Relaxed structures: amorphous Al43B29Si28 oxide

A learned potential made each cell by melting and quenching, and DFT then relaxed it at 0 K.

A cell of the glass, with its volume free (Al17B11O64Si11), relaxed in r2SCAN+rVV10:
103
Lattice="10.8573 0 0 0 10.8573 0 0 0 10.8573" pbc="T T T"
O 3.369 0.411 0.069
Al 6.93 6.207 0.101
O 5.284 9.43 0.146
Al 1.77 1.274 0.215
O 8.845 0.13 0.411
O 3.871 3.167 0.434
O 8.083 2.581 0.623
O 5.729 5.101 0.553
O 1.124 6.98 0.604
Si 10.38 7.275 0.748
O 3.208 5.675 0.843
B 6.754 2.351 0.988
O 10.13 8.811 1.043
Si 10.232 10.402 0.964
O 10.404 3.917 1.116
O 2.963 8.736 1.06
Si 4.324 4.529 1.153
O 7.864 7.036 1.27
B 5.484 9.587 1.511
O 1.527 1.941 1.775
Al 2.629 7.168 1.772
Al 9.053 3.288 1.978
O 6.19 2.811 2.092
O 4.99 10.715 2.086
O 10 6.53 2.224
O 6.047 8.616 2.262
O 8.054 4.675 2.425
O 0.009 10.844 2.413
Si 8.227 6.303 2.687
O 4.475 4.52 2.83
O 2.757 0.004 2.905
Si 1.316 0.851 2.955
O 1.786 6.163 3.031
O 4.03 7.056 2.957
B 4.088 0.174 3.062
Al 6.329 4.282 3.096
O 6.485 6.21 3.186
O 8.793 2.366 3.431
Si 5.523 7.562 3.364
Al 0.181 6.177 3.688
Al 3.251 5.55 3.897
O 4.679 0.687 4.183
O 8.678 6.575 4.272
O 1.169 1.319 4.483
B 8.098 2.41 4.57
O 10.264 4.879 4.567
O 6.986 3.505 4.682
O 2.484 4.183 4.735
O 5.54 8.118 4.845
B 9.137 5.463 5.042
O 1.356 9.496 5.015
O 0.551 7.265 5.093
B 0.408 8.647 5.418
O 3.324 6.457 5.47
Si 4.489 1.23 5.647
O 8.223 1.622 5.644
O 4.196 2.83 5.696
B 2.942 3.429 5.699
Al 1.519 0.186 5.762
O 5.797 5.562 5.857
Si 6.905 4.469 6.141
O 8.439 5.021 6.134
Al 4.916 7.055 6.08
O 10.187 9.023 6.126
Al 1.772 6.655 6.298
O 3.209 0.602 6.423
O 5.802 0.997 6.564
Al 7.557 0.544 6.83
O 2.178 3.149 6.897
O 7.932 9.763 7.002
O 1.07 5.272 7.053
B 0.984 3.975 7.2
O 1.951 8.017 7.342
O 1.052 0.571 7.395
O 6.555 3.612 7.44
Si 9.301 9.063 7.485
O 10.788 3.226 7.633
O 4.623 7.809 7.588
Al 2.541 1.59 7.907
Al 5.892 2.141 7.984
O 9.101 7.546 8.036
Si 3.213 7.927 8.345
O 7.311 1.215 8.534
O 10.001 9.924 8.642
O 4.29 1.908 8.707
B 10.072 3.036 8.767
Al 0.179 0.433 8.922
O 9.751 1.724 9.14
O 2.984 6.602 9.233
B 8.808 6.913 9.199
O 3.216 9.289 9.275
O 1.654 1.761 9.417
O 7.565 6.397 9.409
O 9.698 3.986 9.668
Al 8.212 1.29 10.109
O 1.063 4.453 10.205
O 9.789 6.775 10.198
Al 2.009 5.839 10.381
Al 4.459 1.762 10.488
O 0.537 0.017 10.727
B 10.684 4.147 10.67
O 6.168 1.589 10.835
Si 3.654 9.612 10.783

A cell of the glass, with its volume free (Al16B12O64Si11), relaxed in r2SCAN+rVV10:
103
Lattice="11.1084 0 0 0 11.1084 0 0 0 11.1084" pbc="T T T"
Si 4.462 8.927 0.148
O 5.714 9.943 0.262
B 10.497 2.615 0.484
O 10.366 8.527 0.729
O 10.528 3.971 0.759
B 3.233 2.539 0.945
O 6.747 3.34 0.965
O 2.115 1.782 1.138
Al 6.752 1.584 1.284
O 10.904 1.692 1.341
O 1.566 7.561 1.388
O 4.118 8.475 1.665
O 3.718 3.37 1.913
Si 0.015 7.68 1.907
B 1.064 1.594 1.996
O 3.525 5.988 2.037
B 7.461 3.56 2.092
O 10.429 6.248 2.107
O 5.393 0.984 2.15
Si 2.985 7.491 2.205
O 8.073 2.212 2.44
Al 10.844 4.62 2.525
O 1.422 4.383 2.577
Si 2.998 4.605 2.653
O 7.655 4.618 2.882
O 1.056 1.318 3.3
O 0.079 8.507 3.305
B 4.962 1.479 3.354
O 9.928 3.689 3.683
O 2.631 7.862 3.749
O 3.805 1.076 3.947
Al 8.982 2.185 3.963
O 5.762 2.418 3.981
O 3.475 4.667 4.201
Si 1.161 7.985 4.415
Al 8.371 4.79 4.499
O 8.922 0.543 4.645
Al 2.254 1.35 4.566
O 0.725 6.513 4.9
O 8.15 3.099 5.344
Al 6.135 3.395 5.292
O 6.64 5.103 5.317
O 9.316 5.931 5.401
O 6.847 9.934 5.548
O 2.165 2.801 5.619
Si 3.076 4.117 5.633
O 1.195 9.035 5.61
Si 8.158 10.92 5.84
O 1.737 0.235 5.905
Si 10.811 5.891 6.02
B 0.953 10.204 6.217
O 4.527 3.657 6.27
O 0.168 4.367 6.285
B 7.375 8.865 6.28
O 6.955 7.674 6.625
O 8.709 9.444 6.625
O 2.788 5.324 6.687
Al 6.513 6 6.823
O 6.338 2.447 6.871
O 8.113 0.809 7.113
Al 8.07 2.687 7.157
O 0.017 10.354 7.175
O 11.042 6.739 7.393
Al 2.31 0.79 7.539
O 3.872 1.442 7.51
Si 4.885 2.624 7.546
Al 0.307 3.42 7.689
B 3.484 5.993 7.683
O 7.568 4.801 7.759
O 4.905 6.052 7.817
O 9.707 2.966 7.956
Al 9.794 9.658 8.033
O 0.966 1.824 8.186
O 2.461 10.383 8.329
O 2.725 6.542 8.648
Al 0.996 6.337 8.704
O 9.535 0.022 9.049
O 5.057 3.31 8.963
Al 7.865 0.603 9.071
O 7.856 2.379 9.087
O 0.595 4.531 9.069
B 7.726 5.083 9.098
O 6.667 10.449 9.169
Al 11.003 0.933 9.348
B 9.085 3.019 9.275
O 9.517 8.487 9.255
O 1 8.597 9.641
O 8.901 4.435 9.732
Al 5.192 6.174 9.737
O 6.936 5.878 9.779
Si 1.939 9.969 9.776
B 4.392 3.601 10.16
O 10.998 6.548 10.222
O 10.104 2.321 10.256
Al 10.516 4.906 10.348
O 4.825 7.718 10.306
Si 10.665 8.17 10.299
O 0.898 11.077 10.322
O 4.298 4.885 10.493
B 6.485 10.613 10.513
O 3.813 2.528 10.806
O 3.148 9.737 10.782
O 7.266 0.595 10.999

A cell of the glass, with its volume free (Al17B11O62Si10), relaxed in r2SCAN+rVV10:
100
Lattice="10.6641 0 0 0 10.6641 0 0 0 10.6641" pbc="T T T"
O 5.785 0.198 0.09
O 2.646 10.086 0.059
Al 3.31 8.486 0.358
O 7.69 9.485 0.413
B 7.265 8.115 0.617
O 4.718 4.287 0.803
O 7.276 4.577 0.81
Si 0.513 8.17 0.88
Al 10.259 5.117 0.955
Al 9.073 10.529 1.064
Al 2.08 0.663 1.266
O 0.834 4.001 1.313
O 10.341 6.842 1.403
O 10.338 9.426 1.393
O 2.008 7.955 1.497
O 7.677 7.428 1.64
Al 4.963 10.621 1.589
Si 6.046 3.985 1.671
O 3.757 1.164 1.841
O 4.3 8.97 1.787
O 6.462 2.452 2.031
O 8.562 0.884 2.35
B 0.991 3.262 2.392
O 1.649 2.107 2.492
O 9.323 5.038 2.543
Al 8.947 6.828 2.578
O 1.914 10.378 2.781
O 6.135 0.078 2.968
Si 7.181 1.358 2.976
O 5.758 4.665 3.124
Al 2.923 8.937 3.139
Al 3.051 1.115 3.556
O 0.308 3.661 3.639
B 9.679 4.312 3.642
O 4.513 2.501 4.25
O 8.814 7.385 4.153
O 3.855 10.236 4.186
O 2.948 7.618 4.301
Si 4.963 4.132 4.445
O 6.319 8.392 4.466
Al 5.52 9.868 4.453
O 7.252 1.776 4.572
O 8.921 4.127 4.687
O 3.77 5.119 4.86
O 10.027 1.378 4.996
O 2.175 1.784 5.107
Al 0.548 2.538 5.084
Si 7.502 7.54 5.1
Si 2.907 6.443 5.404
O 6.952 6.105 5.548
Al 5.584 1.989 5.712
O 6.023 3.777 5.682
O 1.394 5.923 5.658
Al 8.601 1.809 5.752
O 5.86 0.135 5.896
Al 7.773 4.653 5.962
B 2.592 1.748 6.423
O 8.092 8.29 6.456
O 0.49 3.474 6.644
O 3.885 2.108 6.739
O 9.263 5.817 6.848
O 8.299 3.223 6.872
Al 0.343 5.323 6.881
O 3.549 6.849 6.884
O 8.366 0.813 7.236
Al 6.799 0.07 7.387
O 1.666 1.488 7.407
Si 8.939 7.329 7.468
O 6.039 1.718 7.724
O 10.371 7.978 7.736
B 0.88 2.685 7.853
O 5.8 7.546 8.036
Si 4.523 1.787 8.306
Al 8.482 2.286 8.344
Si 4.316 6.907 8.314
O 1.181 9.679 8.34
O 0.924 5.582 8.502
O 3.841 0.403 8.621
O 10.333 2.164 8.635
O 1.711 3.37 8.733
B 0.496 8.589 8.677
O 8.051 7.203 8.825
O 4.751 5.417 8.889
O 6.899 9.894 8.865
B 6.731 7.522 9.025
Al 2.212 0.118 9.141
B 1.693 4.677 9.115
O 4.282 2.925 9.37
O 3.586 7.722 9.503
O 7.652 3.051 9.653
B 10.542 1.422 9.83
Si 4.102 4.412 9.984
O 0.512 8.049 9.95
O 2.583 4.969 10.132
B 6.713 10.139 10.155
O 9.422 0.89 10.341
O 1.154 1.218 10.315
O 9.314 4.612 10.307
B 8.07 4.061 10.449
O 6.348 7.701 10.352

A cell of the glass, with its volume free (Al15B11O61Si11), relaxed in r2SCAN+rVV10:
98
Lattice="10.5929 0 0 0 10.5929 0 0 0 10.5929" pbc="T T T"
O 3.502 4.446 0.102
Al 5.22 4.455 0.139
Al 0.906 1.477 0.252
O 1.049 5.369 0.269
O 2.533 0.776 0.494
B 5.896 7.202 0.467
O 9.067 5.222 0.597
O 10.054 8.775 0.624
Si 6.261 9.845 0.641
O 10.52 2.991 0.662
Si 2.51 5.347 0.965
O 5.741 5.941 0.996
O 3.011 6.86 1.049
O 5.678 0.716 1.081
O 5.685 8.385 1.161
O 7.772 9.9 1.214
O 7.976 2.141 1.331
Al 2.606 8.454 1.371
O 5.588 3.42 1.618
Si 8.885 8.849 1.685
O 0.04 0.826 1.848
Si 6.45 2.006 1.754
O 8.219 7.392 1.831
Al 9.554 2.269 2.022
Si 8.663 5.855 2.052
O 3.714 9.429 2.273
O 2.327 4.793 2.516
O 1.24 8.655 2.506
Al 5.848 4.879 2.748
O 7.532 4.987 2.719
O 9.89 5.814 3.125
Al 0.488 10.241 3.201
B 3.573 10.31 3.24
O 2.364 0.442 3.321
O 4.571 5.85 3.334
O 9.286 9.346 3.258
O 6.454 1.739 3.367
O 9.743 3.191 3.455
Si 3.051 5.626 3.718
B 1.488 8.119 3.783
O 2.221 7.017 3.98
B 1.927 1.414 4.243
Si 9.803 4.597 4.249
O 4.467 10.493 4.264
O 0.577 1.068 4.48
B 6.327 2.461 4.497
O 5.901 3.772 4.51
O 7.222 7.386 4.606
O 2.619 2.404 4.728
Al 8.307 8.721 4.702
O 0.981 8.985 4.703
O 8.501 4.666 5.217
O 2.962 4.961 5.207
B 6.029 7.07 5.185
O 6.923 10.004 5.214
O 0.408 4.805 5.258
O 5.081 8.09 5.342
Si 5.241 9.67 5.406
B 7.473 0.681 5.565
O 8.78 0.687 5.741
O 6.646 1.776 5.662
O 5.696 5.875 5.722
B 5.8 4.495 5.863
O 9.388 8.405 6.017
Al 10.417 1.018 6.06
Al 3.092 3.336 6.148
Al 1.588 5.642 6.167
B 8.111 4.997 6.47
Al 0.539 8.631 6.527
O 4.752 3.768 6.643
O 1.484 7.215 6.73
O 6.967 4.192 6.806
O 4.738 10.22 6.824
O 0.81 10.386 6.91
O 2.984 1.704 7.144
O 0.249 2.243 7.22
O 1.925 4.252 7.339
O 8.603 5.939 7.271
Al 8.841 7.628 7.551
Si 4.2 0.8 7.798
Al 5.897 3.295 7.971
O 7.371 8.446 7.962
Al 1.487 0.943 8.133
Si 0.828 3.423 8.211
O 5.399 1.665 8.332
O 10.287 8.305 8.362
O 3.12 0.043 8.857
O 10.275 4.28 8.949
B 6.619 8.468 9.065
O 1.554 2.441 9.288
O 6.171 4.036 9.439
O 0.423 0.296 9.52
O 6.214 9.694 9.613
O 6.307 7.292 9.739
Al 0.276 9.141 9.765
B 2.652 10.414 10.178
O 2.109 9.117 10.369
Si 10.345 4.491 10.57
